Relaxed structures from a DFT study of these cases:
- HfCl4 adsorbed on a full inhibitor layer of (dimethylamino)trimethylsilane (bound by SiMe3(NMe2) + H* → SiC3H9* + C2H7N; 3.0 per nm²) on hydroxylated monoclinic ZrO2(-111), with 4.5 bridging OH per nm²
- the reaction O-[C3H9Si]* + HfCl4 → O-HfCl3* + [C3H9Si]Cl at a full inhibitor layer of (dimethylamino)trimethylsilane (bound by SiMe3(NMe2) + H* → SiC3H9* + C2H7N; 3.0 per nm²) on hydroxylated monoclinic ZrO2(-111), with 4.5 bridging OH per nm²
- the reaction O-H* + HfCl4 → O-HfCl3* + HCl at a full inhibitor layer of (dimethylamino)trimethylsilane (bound by SiMe3(NMe2) + H* → SiC3H9* + C2H7N; 3.0 per nm²) on hydroxylated monoclinic ZrO2(-111), with 4.5 bridging OH per nm²
- HfCl4 adsorbed on a full inhibitor layer of (dimethylamino)trimethylsilane (bound by SiMe3(NMe2) + H* → SiC3H9* + C2H7N; 3.0 per nm²), less one molecule per cell, on hydroxylated monoclinic ZrO2(-111), with 4.5 bridging OH per nm²
- the reaction O-H* + HfCl4 → O-HfCl3* + HCl at a full inhibitor layer of (dimethylamino)trimethylsilane (bound by SiMe3(NMe2) + H* → SiC3H9* + C2H7N; 3.0 per nm²), less one molecule per cell, on hydroxylated monoclinic ZrO2(-111), with 4.5 bridging OH per nm²
- the reaction O-[C3H9Si]* + HfCl4 → O-HfCl3* + [C3H9Si]Cl at a full inhibitor layer of (dimethylamino)trimethylsilane (bound by SiMe3(NMe2) + H* → SiC3H9* + C2H7N; 3.0 per nm²), less one molecule per cell, on hydroxylated monoclinic ZrO2(-111), with 4.5 bridging OH per nm²

They can include metastable forms and reference structures, such as a clean host or a free molecule. Learned potentials proposed many of the starting structures, and made any amorphous part.

A slab (C9Cl4H36HfO78Si3Zr36), relaxed in r2SCAN+rVV10 with the first 45 atoms held:
167
Lattice="11.9703 0 0 -4.9808 11.1149 0 0 0 27.5" pbc="T T F"
H 0.136 2.003 6.001
H 6.455 5.707 6.001
H 0.808 9.414 6
H 7.439 2.711 6.131
H 1.79 6.416 6.131
H -3.862 10.115 6.135
O -0.314 2.757 6.399
O 6.005 6.461 6.4
O 0.357 10.167 6.4
O 7.946 3.331 6.665
O 2.297 7.037 6.664
O -3.355 10.739 6.665
O 10.665 0.424 7.316
O 5.014 4.129 7.315
O -0.636 7.834 7.316
O 4.149 0.677 7.63
O 8.146 0.699 7.563
Zr 9.684 2.355 7.648
O -1.501 4.382 7.631
O 2.496 4.404 7.561
Zr 4.033 6.059 7.648
O -3.155 8.109 7.562
O 4.819 8.087 7.63
Zr -1.617 9.764 7.647
Zr 3.741 2.632 8.046
Zr -1.91 6.337 8.046
Zr 4.411 10.042 8.046
Zr 6.226 0.108 8.101
Zr 0.575 3.813 8.1
Zr 6.894 7.518 8.101
O 1.751 2.014 8.175
O 8.07 5.719 8.178
O 2.42 9.424 8.178
Zr 0.501 0.4 8.405
Zr 6.821 4.106 8.405
Zr 1.17 7.811 8.405
O 5.89 2.14 8.743
O 0.24 5.845 8.743
O 6.559 9.55 8.743
O -0.659 2.231 9.026
O 5.661 5.936 9.027
O 0.01 9.641 9.027
O 8.57 3.07 9.241
O 2.919 6.775 9.241
O -2.731 10.48 9.241
O 3.802 3.038 10.004
O -1.848 6.713 9.983
O 4.47 10.46 9.976
O 6.684 0.203 10.323
O 1.036 3.889 10.317
O 7.343 7.593 10.292
O 0.241 0.321 10.537
O 6.578 4.023 10.543
O 0.914 7.731 10.54
Zr 6.201 9.437 10.846
Zr 5.534 2.063 10.889
Zr -0.077 5.728 10.855
O 4.248 0.477 11.006
O -1.41 4.175 11.036
O 4.899 7.868 10.994
Zr 6.047 6.038 11.126
Zr 0.388 9.757 11.147
Zr -0.246 2.325 11.153
Zr -2.686 10.987 11.244
Zr 8.629 3.55 11.269
Zr 2.956 7.241 11.273
O -1.552 9.148 11.405
O 9.755 1.729 11.464
O 4.111 5.449 11.452
Zr 8.419 0.163 11.568
Zr -2.866 7.575 11.552
Zr 2.795 3.864 11.652
O 1.833 1.889 11.885
O 8.112 5.576 11.883
O 2.438 9.285 11.891
O -4.011 9.379 12.043
O 1.652 5.694 12.081
O 7.3 1.997 12.154
O -1.084 6.669 12.443
O 5.09 10.209 12.431
O 4.607 2.944 12.512
O -0.137 2.929 13.118
O 6.16 6.631 13.133
O 0.475 10.285 13.19
O -2.307 10.996 13.326
O 8.962 3.681 13.466
O 3.27 7.363 13.471
O 8.122 0.094 13.719
O 0.107 0.255 13.724
O -3.176 7.512 13.66
O 2.5 3.814 13.774
Zr 7.856 5.518 14.03
Zr 2.222 9.202 14.02
Zr 1.537 1.696 14.062
Zr -3.622 9.541 14.21
Zr 7.781 2.059 14.356
O 6.632 3.866 14.382
Zr -1.095 7.055 14.392
O 0.915 7.678 14.446
Zr 5.25 10.774 14.354
Zr 4.583 3.406 14.549
Zr 2.083 5.801 14.458
Zr -1.198 3.668 14.608
O 0.077 5.264 14.593
Zr 5.094 7.337 14.663
Zr -0.705 10.929 14.709
O 9.804 1.713 14.844
O 6.46 9.037 14.753
O 3.411 1.713 14.899
O 4.223 5.44 14.867
O -1.606 9.05 14.961
O 5.886 1.437 15.113
O -2.35 5.511 15.087
O 3.992 9.155 15.076
O 0.487 2.671 15.629
O 6.842 6.429 15.662
O 1.168 10.155 15.748
O -3.454 11.077 15.668
H 1.021 3.048 16.338
O 2.077 5.835 16.448
H 1.107 9.47 16.43
H -2.944 11.105 16.488
H 11.288 0.628 16.644
O 7.945 1.828 16.724
H 9.393 4.182 16.824
H 4.828 10.687 16.861
H -0.899 3.542 16.967
Cl 4.83 3.325 17.101
H -0.986 6.103 17.053
H 4.847 8.312 17.108
Hf 6.173 0.986 17.218
H -2.891 8.046 17.173
H 7.707 9.172 17.171
C 10.438 0.37 17.283
Si 6.9 6.823 17.282
C 10.069 3.541 17.393
H 4.415 6.601 17.398
H -0.184 7.669 17.368
Cl -1.048 10.962 17.43
C 5.149 7.386 17.615
C 8.082 8.232 17.582
Si 9.34 1.842 17.694
C -0.323 6.643 17.735
H 7.229 4.423 17.861
Si 1.361 5.822 17.924
H 0.695 3.317 18.141
H 5.865 11.045 18.197
H -1.771 4.055 18.347
Cl 2.418 10.243 18.276
C 7.368 5.381 18.361
C 1.302 4.08 18.627
H 2.328 3.704 18.68
H 8.403 5.467 18.693
H -0.854 6.732 18.686
H 5.03 7.623 18.675
H 8.214 8.38 18.659
H 2.573 7.766 18.93
C 2.299 6.756 19.23
H 6.734 5.357 19.251
Cl 5.893 1.721 19.49
C 9.092 1.843 19.534
H 3.201 6.218 19.527
H 0.935 4.14 19.657
H 8.653 0.939 19.947
H 10.11 1.949 19.934
H 8.51 2.698 19.877
H 1.662 6.84 20.116

A slab (C9H36O78Si3Zr36), relaxed in r2SCAN+rVV10 with the first 45 atoms held:
162
Lattice="11.9703 0 0 -4.9808 11.1149 0 0 0 27.5" pbc="T T F"
H 0.136 2.003 6.001
H 6.455 5.707 6.001
H 0.808 9.414 6
H 7.439 2.711 6.131
H 1.79 6.416 6.131
H -3.862 10.115 6.135
O -0.314 2.757 6.399
O 6.005 6.461 6.4
O 0.357 10.167 6.4
O 7.946 3.331 6.665
O 2.297 7.037 6.664
O -3.355 10.739 6.665
O 10.665 0.424 7.316
O 5.014 4.129 7.315
O -0.636 7.834 7.316
O 4.149 0.677 7.63
O 8.146 0.699 7.563
Zr 9.684 2.355 7.648
O -1.501 4.382 7.631
O 2.496 4.404 7.561
Zr 4.033 6.059 7.648
O -3.155 8.109 7.562
O 4.819 8.087 7.63
Zr -1.617 9.764 7.647
Zr 3.741 2.632 8.046
Zr -1.91 6.337 8.046
Zr 4.411 10.042 8.046
Zr 6.226 0.108 8.101
Zr 0.575 3.813 8.1
Zr 6.894 7.518 8.101
O 1.751 2.014 8.175
O 8.07 5.719 8.178
O 2.42 9.424 8.178
Zr 0.501 0.4 8.405
Zr 6.821 4.106 8.405
Zr 1.17 7.811 8.405
O 5.89 2.14 8.743
O 0.24 5.845 8.743
O 6.559 9.55 8.743
O -0.659 2.231 9.026
O 5.661 5.936 9.027
O 0.01 9.641 9.027
O 8.57 3.07 9.241
O 2.919 6.775 9.241
O -2.731 10.48 9.241
O 3.79 3.017 9.991
O -1.857 6.723 9.992
O 4.469 10.43 9.986
O 6.678 0.179 10.304
O 1.029 3.887 10.307
O 7.348 7.585 10.308
O 0.251 0.32 10.54
O 6.569 4.024 10.538
O 0.915 7.725 10.54
Zr 5.549 2.033 10.855
Zr -0.101 5.736 10.861
Zr 6.225 9.439 10.859
O -1.405 4.169 11.048
O 4.248 0.472 11.065
Zr -0.258 2.325 11.133
Zr 6.056 6.033 11.133
O 4.918 7.876 11.059
Zr 0.409 9.732 11.133
Zr 8.618 3.54 11.271
Zr 2.963 7.243 11.272
Zr -2.685 10.948 11.27
O 9.758 1.733 11.43
O 4.095 5.447 11.411
O -1.55 9.142 11.421
Zr 8.433 0.162 11.578
Zr 2.773 3.881 11.598
Zr -2.872 7.574 11.599
O 1.814 1.864 11.901
O 8.117 5.565 11.902
O 2.477 9.268 11.894
O 7.301 1.982 12.067
O 1.644 5.692 12.079
O -4 9.393 12.061
O 4.571 3 12.441
O -1.11 6.629 12.464
O 5.214 10.341 12.45
O -0.161 2.851 13.136
O 0.471 10.196 13.136
O 6.131 6.502 13.159
O 8.924 3.626 13.464
O 3.299 7.322 13.475
O -2.358 11.042 13.472
O 8.129 0.049 13.693
O 2.475 3.771 13.729
O -3.178 7.474 13.728
Zr 2.198 9.174 14.044
Zr 1.549 1.76 14.053
Zr 7.857 5.457 14.055
O 0.221 0.218 14.262
O 0.9 7.628 14.295
Zr 7.713 2.014 14.384
Zr 4.572 3.299 14.404
Zr 2.085 5.788 14.426
Zr -1.089 7.015 14.428
Zr -3.586 9.488 14.412
Zr 5.232 10.717 14.412
O 5.703 1.475 14.451
O 6.614 3.857 14.51
Zr -1.231 3.585 14.635
O 6.401 8.911 14.62
Zr -0.572 10.993 14.638
O 0.106 5.205 14.665
Zr 5.079 7.285 14.665
O 9.83 1.671 14.881
O 4.187 5.323 14.921
O -1.479 9.034 14.925
O -2.35 5.405 15.136
O 3.965 9.124 15.122
O 3.318 1.741 15.163
O 0.435 2.644 15.721
O 6.785 6.343 15.701
O 1.12 10.156 15.717
H 1.647 10.887 16.102
H 0.972 3.186 16.308
O 7.608 1.48 16.362
O 2.153 6.238 16.391
O -3.525 10.015 16.357
H -0.469 7.985 16.753
H 10.812 0.358 16.949
H -0.97 6.246 16.913
H -2.789 9.672 16.871
H 9.126 3.868 17.096
H 4.476 10.287 17.082
H 6.531 3.628 17.292
H 4.902 4.334 17.347
Si 6.557 6.139 17.325
H 4.272 7.205 17.265
H 10.628 2.956 17.423
C -0.43 7.08 17.373
C 9.912 0.072 17.51
H 5.569 8.407 17.535
Si 8.653 1.464 17.625
C 9.586 3.101 17.729
C 5.926 4.428 17.725
Si 1.355 6.659 17.75
C 5.239 7.387 17.752
H 2.347 8.924 17.793
H 8.95 5.942 17.944
H 8.37 7.606 18.063
C 8.109 6.562 18.252
H -0.98 7.323 18.286
H 0.87 4.348 18.535
H 5.287 10.897 18.503
C 2.055 8.198 18.556
H 9.608 3.516 18.74
H 5.889 4.273 18.807
H 5.022 7.344 18.823
C 1.406 5.213 18.936
H 7.156 0.216 19.143
H 2.437 4.904 19.129
C 7.655 1.189 19.18
H 2.914 8.011 19.198
H 1.277 8.662 19.169
H 6.884 1.952 19.302
H 7.971 6.435 19.329
H 0.946 5.461 19.897
H 8.289 1.201 20.071

A slab (C9Cl4H36HfO78Si3Zr36), relaxed in r2SCAN+rVV10 with the first 45 atoms held:
167
Lattice="11.9703 0 0 -4.9808 11.1149 0 0 0 27.5" pbc="T T F"
H 0.136 2.003 6.001
H 6.455 5.707 6.001
H 0.808 9.414 6
H 7.439 2.711 6.131
H 1.79 6.416 6.131
H -3.862 10.115 6.135
O -0.314 2.757 6.399
O 6.005 6.461 6.4
O 0.357 10.167 6.4
O 7.946 3.331 6.665
O 2.297 7.037 6.664
O -3.355 10.739 6.665
O 10.665 0.424 7.316
O 5.014 4.129 7.315
O -0.636 7.834 7.316
O 4.149 0.677 7.63
O 8.146 0.699 7.563
Zr 9.684 2.355 7.648
O -1.501 4.382 7.631
O 2.496 4.404 7.561
Zr 4.033 6.059 7.648
O -3.155 8.109 7.562
O 4.819 8.087 7.63
Zr -1.617 9.764 7.647
Zr 3.741 2.632 8.046
Zr -1.91 6.337 8.046
Zr 4.411 10.042 8.046
Zr 6.226 0.108 8.101
Zr 0.575 3.813 8.1
Zr 6.894 7.518 8.101
O 1.751 2.014 8.175
O 8.07 5.719 8.178
O 2.42 9.424 8.178
Zr 0.501 0.4 8.405
Zr 6.821 4.106 8.405
Zr 1.17 7.811 8.405
O 5.89 2.14 8.743
O 0.24 5.845 8.743
O 6.559 9.55 8.743
O -0.659 2.231 9.026
O 5.661 5.936 9.027
O 0.01 9.641 9.027
O 8.57 3.07 9.241
O 2.919 6.775 9.241
O -2.731 10.48 9.241
O 3.802 3.047 9.99
O -1.852 6.716 9.993
O 4.479 10.465 9.978
O 6.677 0.189 10.307
O 1.026 3.899 10.306
O 7.36 7.599 10.311
O 0.246 0.314 10.54
O 6.568 4.035 10.538
O 0.91 7.723 10.544
Zr 5.54 2.05 10.875
Zr -0.094 5.731 10.863
Zr 6.216 9.446 10.858
O 4.249 0.467 11.021
O -1.414 4.162 11.035
O 4.908 7.877 10.979
Zr -0.268 2.336 11.129
Zr 6.056 6.05 11.132
Zr 0.407 9.743 11.143
Zr -2.67 10.945 11.241
Zr 8.608 3.542 11.272
Zr 2.966 7.257 11.261
O 4.116 5.459 11.438
O -1.544 9.128 11.417
O 9.766 1.734 11.464
Zr 8.42 0.174 11.575
Zr 2.8 3.892 11.607
Zr -2.866 7.56 11.598
O 1.824 1.886 11.824
O 8.107 5.565 11.907
O 2.473 9.292 11.854
O 7.298 2 12.059
O 1.656 5.686 12.079
O -3.99 9.39 12.089
O 5.139 10.242 12.441
O 4.543 2.955 12.485
O -1.132 6.571 12.481
O -0.127 2.924 13.147
O 6.175 6.667 13.133
O 0.491 10.23 13.163
O 3.312 7.365 13.428
O -2.273 11.065 13.377
O 8.942 3.643 13.489
O 8.145 0.1 13.714
O -3.165 7.509 13.717
O 0.162 0.265 13.828
O 2.487 3.77 13.754
Zr 1.549 1.715 13.892
Zr 2.24 9.164 13.993
Zr 7.855 5.515 14.055
O 0.875 7.607 14.142
Zr -3.574 9.576 14.302
Zr 7.677 2.062 14.434
O 6.569 3.929 14.365
Zr 2.089 5.826 14.393
Zr -1.086 7.033 14.435
Zr 5.25 10.764 14.376
Zr 4.565 3.363 14.493
O 5.704 1.513 14.603
Zr -1.276 3.594 14.627
Zr 5.095 7.323 14.672
Zr -0.542 10.949 14.727
O 0.142 5.161 14.791
O 4.216 5.416 14.812
O 6.497 9.052 14.804
O 9.933 1.679 14.875
O -1.555 9.049 14.938
O 3.291 1.68 15.11
O -2.346 5.441 15.12
O 4.009 9.135 15.067
O 1.188 9.999 15.621
O 6.813 6.418 15.674
O 0.811 2.589 15.834
O -3.36 10.992 15.922
H 1.09 3.512 15.953
O 2.221 6.494 16.282
O 7.794 2.101 16.409
H 1.441 10.089 16.543
H -0.53 8.057 16.722
Hf 2.285 1.341 16.945
H 4.193 10.615 16.853
H 10.757 0.346 16.995
H -0.837 6.278 16.969
H 9.706 4.124 17.121
H -0.927 2.911 17.227
Cl 3.701 3.498 17.212
H -2.913 7.858 17.151
H 4.903 8.282 17.198
Si 6.863 6.708 17.316
C 9.766 0.207 17.446
C -0.357 7.181 17.362
H 7.744 9.018 17.39
H 4.374 6.593 17.457
Cl 4.259 0.028 17.563
Si 8.838 1.838 17.648
H 2.786 9.044 17.61
C 10.093 3.248 17.656
H 6.828 4.266 17.678
Si 1.473 6.922 17.676
C 5.147 7.333 17.691
C 8.116 8.031 17.678
C 7.165 5.134 18.251
H -0.874 7.415 18.297
C 2.15 8.545 18.344
H 4.953 10.829 18.408
H 8.215 4.993 18.505
H 1.334 9.218 18.624
H 10.347 3.598 18.66
H 1.173 4.657 18.67
H 8.347 8.072 18.746
H 5.07 7.552 18.759
Cl 1.055 1.441 19.013
C 1.627 5.602 18.981
H 7.202 0.872 19.201
C 7.89 1.721 19.243
H 6.6 5.147 19.187
H 2.666 5.392 19.24
H 2.764 8.398 19.235
H 7.298 2.614 19.446
H 1.112 5.931 19.889
H 7.097 10.694 19.976
H 8.567 1.555 20.085
Cl 6.45 9.766 20.607

A slab (C9Cl3H35HfO78Si3Zr36), relaxed in r2SCAN+rVV10 with the first 45 atoms held:
165
Lattice="11.9703 0 0 -4.9808 11.1149 0 0 0 27.5" pbc="T T F"
H 0.136 2.003 6.001
H 6.455 5.707 6.001
H 0.808 9.414 6
H 7.439 2.711 6.131
H 1.79 6.416 6.131
H -3.862 10.115 6.135
O -0.314 2.757 6.399
O 6.005 6.461 6.4
O 0.357 10.167 6.4
O 7.946 3.331 6.665
O 2.297 7.037 6.664
O -3.355 10.739 6.665
O 10.665 0.424 7.316
O 5.014 4.129 7.315
O -0.636 7.834 7.316
O 4.149 0.677 7.63
O 8.146 0.699 7.563
Zr 9.684 2.355 7.648
O -1.501 4.382 7.631
O 2.496 4.404 7.561
Zr 4.033 6.059 7.648
O -3.155 8.109 7.562
O 4.819 8.087 7.63
Zr -1.617 9.764 7.647
Zr 3.741 2.632 8.046
Zr -1.91 6.337 8.046
Zr 4.411 10.042 8.046
Zr 6.226 0.108 8.101
Zr 0.575 3.813 8.1
Zr 6.894 7.518 8.101
O 1.751 2.014 8.175
O 8.07 5.719 8.178
O 2.42 9.424 8.178
Zr 0.501 0.4 8.405
Zr 6.821 4.106 8.405
Zr 1.17 7.811 8.405
O 5.89 2.14 8.743
O 0.24 5.845 8.743
O 6.559 9.55 8.743
O -0.659 2.231 9.026
O 5.661 5.936 9.027
O 0.01 9.641 9.027
O 8.57 3.07 9.241
O 2.919 6.775 9.241
O -2.731 10.48 9.241
O 3.802 3.047 9.99
O -1.853 6.714 9.993
O 4.48 10.466 9.978
O 6.677 0.19 10.307
O 1.026 3.899 10.307
O 7.36 7.598 10.311
O 0.245 0.314 10.539
O 6.569 4.034 10.538
O 0.91 7.723 10.544
Zr 5.54 2.05 10.875
Zr -0.094 5.731 10.863
Zr 6.217 9.445 10.857
O 4.249 0.468 11.021
O -1.414 4.162 11.038
O 4.908 7.877 10.98
Zr -0.267 2.335 11.13
Zr 6.057 6.049 11.131
Zr 0.406 9.744 11.144
Zr -2.671 10.945 11.241
Zr 8.608 3.541 11.273
Zr 2.965 7.257 11.26
O 4.116 5.46 11.439
O -1.546 9.128 11.415
O 9.766 1.733 11.464
Zr 8.42 0.173 11.574
Zr 2.8 3.892 11.608
Zr -2.866 7.56 11.598
O 1.825 1.886 11.825
O 8.107 5.563 11.909
O 2.471 9.293 11.855
O 7.298 2 12.061
O 1.656 5.688 12.079
O -3.991 9.39 12.088
O 5.136 10.239 12.441
O 4.546 2.959 12.486
O -1.131 6.574 12.48
O -0.126 2.923 13.147
O 6.175 6.665 13.132
O 0.487 10.226 13.164
O 3.311 7.368 13.428
O -2.272 11.064 13.374
O 8.94 3.64 13.492
O 8.145 0.099 13.714
O -3.166 7.508 13.718
O 0.161 0.264 13.823
O 2.487 3.772 13.753
Zr 1.551 1.713 13.895
Zr 2.237 9.167 13.994
Zr 7.856 5.514 14.057
O 0.875 7.609 14.148
Zr -3.574 9.579 14.303
Zr 7.678 2.058 14.437
O 6.574 3.928 14.384
Zr 2.088 5.826 14.394
Zr -1.088 7.034 14.435
Zr 5.25 10.764 14.374
Zr 4.565 3.362 14.495
O 5.706 1.511 14.603
Zr -1.273 3.593 14.627
Zr 5.093 7.325 14.664
Zr -0.548 10.952 14.73
O 0.14 5.162 14.788
O 4.216 5.419 14.813
O 6.494 9.053 14.804
O 9.936 1.676 14.878
O -1.556 9.049 14.939
O 3.294 1.684 15.105
O -2.348 5.44 15.122
O 4.007 9.137 15.073
O 1.183 9.996 15.624
O 6.811 6.426 15.678
O 0.811 2.594 15.829
O -3.355 10.998 15.91
H 1.091 3.517 15.95
O 2.21 6.477 16.288
O 7.798 2.059 16.415
H 1.473 10.174 16.522
H -0.54 8.055 16.717
H 4.237 10.569 16.923
H 10.779 0.348 16.984
Hf 2.279 1.344 16.956
H -0.867 6.278 16.961
H 9.703 4.107 17.097
H -0.919 2.907 17.23
Cl 3.71 3.494 17.212
H -2.95 7.943 17.164
H 4.85 8.231 17.214
Si 6.859 6.714 17.317
C -0.377 7.177 17.355
H 7.67 9.052 17.422
C 9.807 0.199 17.471
H 4.376 6.533 17.504
Cl 4.263 0.032 17.559
Si 8.853 1.819 17.648
C 10.095 3.241 17.646
H 2.757 9.024 17.622
H 6.879 4.272 17.685
Si 1.45 6.902 17.676
C 5.133 7.297 17.715
C 8.072 8.073 17.693
C 7.209 5.148 18.251
H -0.894 7.415 18.289
C 2.129 8.519 18.359
H 5.046 10.868 18.445
H 8.267 5.03 18.485
H 10.337 3.607 18.647
H 1.312 9.189 18.643
H 1.134 4.631 18.653
H 5.066 7.525 18.783
H 8.311 8.104 18.761
Cl 1.049 1.42 18.99
C 1.586 5.573 18.974
H 7.236 0.847 19.221
C 7.903 1.713 19.245
H 6.661 5.151 19.197
H 2.622 5.358 19.242
H 2.746 8.364 19.246
H 7.289 2.596 19.422
H 1.063 5.898 19.879
H 8.579 1.588 20.096

A slab (C9Cl4H36HfO78Si3Zr36), relaxed in r2SCAN+rVV10 with the first 45 atoms held:
167
Lattice="11.9703 0 0 -4.9808 11.1149 0 0 0 27.5" pbc="T T F"
H 0.136 2.003 6.001
H 6.455 5.707 6.001
H 0.808 9.414 6
H 7.439 2.711 6.131
H 1.79 6.416 6.131
H -3.862 10.115 6.135
O -0.314 2.757 6.399
O 6.005 6.461 6.4
O 0.357 10.167 6.4
O 7.946 3.331 6.665
O 2.297 7.037 6.664
O -3.355 10.739 6.665
O 10.665 0.424 7.316
O 5.014 4.129 7.315
O -0.636 7.834 7.316
O 4.149 0.677 7.63
O 8.146 0.699 7.563
Zr 9.684 2.355 7.648
O -1.501 4.382 7.631
O 2.496 4.404 7.561
Zr 4.033 6.059 7.648
O -3.155 8.109 7.562
O 4.819 8.087 7.63
Zr -1.617 9.764 7.647
Zr 3.741 2.632 8.046
Zr -1.91 6.337 8.046
Zr 4.411 10.042 8.046
Zr 6.226 0.108 8.101
Zr 0.575 3.813 8.1
Zr 6.894 7.518 8.101
O 1.751 2.014 8.175
O 8.07 5.719 8.178
O 2.42 9.424 8.178
Zr 0.501 0.4 8.405
Zr 6.821 4.106 8.405
Zr 1.17 7.811 8.405
O 5.89 2.14 8.743
O 0.24 5.845 8.743
O 6.559 9.55 8.743
O -0.659 2.231 9.026
O 5.661 5.936 9.027
O 0.01 9.641 9.027
O 8.57 3.07 9.241
O 2.919 6.775 9.241
O -2.731 10.48 9.241
O 3.796 3.032 10.002
O -1.846 6.72 9.986
O 4.474 10.461 9.978
O 6.68 0.187 10.317
O 1.039 3.889 10.313
O 7.346 7.596 10.299
O 0.246 0.32 10.539
O 6.571 4.028 10.536
O 0.916 7.735 10.544
Zr 5.541 2.054 10.873
Zr -0.081 5.729 10.857
Zr 6.2 9.441 10.857
O 4.253 0.473 11.027
O -1.406 4.174 11.023
O 4.899 7.868 10.99
Zr 6.046 6.037 11.122
Zr -0.244 2.323 11.15
Zr 0.392 9.755 11.163
Zr -2.686 10.987 11.247
Zr 8.626 3.553 11.253
Zr 2.958 7.244 11.266
O -1.55 9.148 11.421
O 9.767 1.734 11.469
O 4.106 5.446 11.451
Zr 8.432 0.163 11.572
Zr 2.779 3.861 11.644
Zr -2.864 7.569 11.563
O 1.827 1.886 11.901
O 8.112 5.578 11.879
O 2.446 9.289 11.899
O 7.304 1.996 12.083
O 1.648 5.699 12.082
O -4.001 9.381 12.054
O 5.106 10.213 12.444
O 4.584 2.943 12.503
O -1.088 6.645 12.46
O -0.104 2.967 13.108
O 6.166 6.63 13.125
O 0.473 10.248 13.227
O -2.304 11.031 13.342
O 8.969 3.692 13.437
O 3.281 7.36 13.454
O 8.142 0.095 13.726
O 0.119 0.251 13.741
O -3.168 7.495 13.681
O 2.488 3.821 13.776
Zr 7.86 5.507 14.032
Zr 2.246 9.207 14.022
Zr 1.502 1.711 14.101
Zr -3.625 9.536 14.217
Zr 7.825 2.1 14.323
O 6.605 3.889 14.321
Zr 2.094 5.826 14.426
Zr -1.091 7.043 14.414
O 0.909 7.716 14.418
Zr 5.255 10.781 14.399
Zr 4.57 3.386 14.494
Zr -1.196 3.657 14.589
O 0.104 5.275 14.638
Zr 5.106 7.324 14.651
O 6.475 9.011 14.739
Zr -0.743 10.951 14.696
O 9.904 1.711 14.776
O 5.786 1.427 14.888
O 4.221 5.415 14.884
O 3.352 1.756 14.974
O -1.596 9.051 14.957
O -2.346 5.459 15.126
O 4.006 9.111 15.095
O 0.398 2.705 15.726
O 6.823 6.423 15.666
O -3.441 11.055 15.682
O 1.374 10.266 15.882
O 7.836 2.055 16.346
H 0.953 3.275 16.272
O 2.128 6.091 16.403
H -2.929 11.058 16.501
H 1.209 9.587 16.552
Hf 6.281 1.153 16.914
H -0.472 7.917 16.908
H -0.993 6.195 16.959
H -2.916 8.176 17.03
Cl 4.963 3.231 17.266
Si 7.084 6.656 17.297
H 7.552 9.091 17.264
Cl 5.299 10.719 17.318
Cl -0.954 10.997 17.4
C -0.416 6.974 17.468
H 4.907 7.833 17.55
H 10.339 2.899 17.637
C 8.101 8.197 17.565
H 7.527 4.251 17.706
H 1.164 1.45 17.809
H 9.007 5.207 17.777
H 4.714 6.081 17.783
Si 1.358 6.446 17.796
C 7.949 5.197 18.045
C 5.37 6.933 17.977
H 2.585 8.614 18.005
H 0.72 4.122 18.407
H -0.942 7.173 18.407
C 10.156 2.524 18.646
H -3.622 8.303 18.627
C 0.854 0.991 18.748
C 2.178 7.865 18.692
H 1.323 0.008 18.823
H 9.077 2.448 18.777
Si 10.98 0.884 18.873
C 1.336 4.907 18.856
H 2.348 4.508 18.971
Cl 6.996 0.466 19.099
H 7.881 5.226 19.136
H 5.391 7.106 19.056
H 3.013 7.53 19.309
H 1.466 8.377 19.345
H -1.42 3.251 19.362
H 1.238 1.604 19.568
H 0.934 5.102 19.854
C 5.488 11.111 20.418
H 5.959 10.127 20.468
H 4.406 10.982 20.463
H 10.786 0.565 21.296
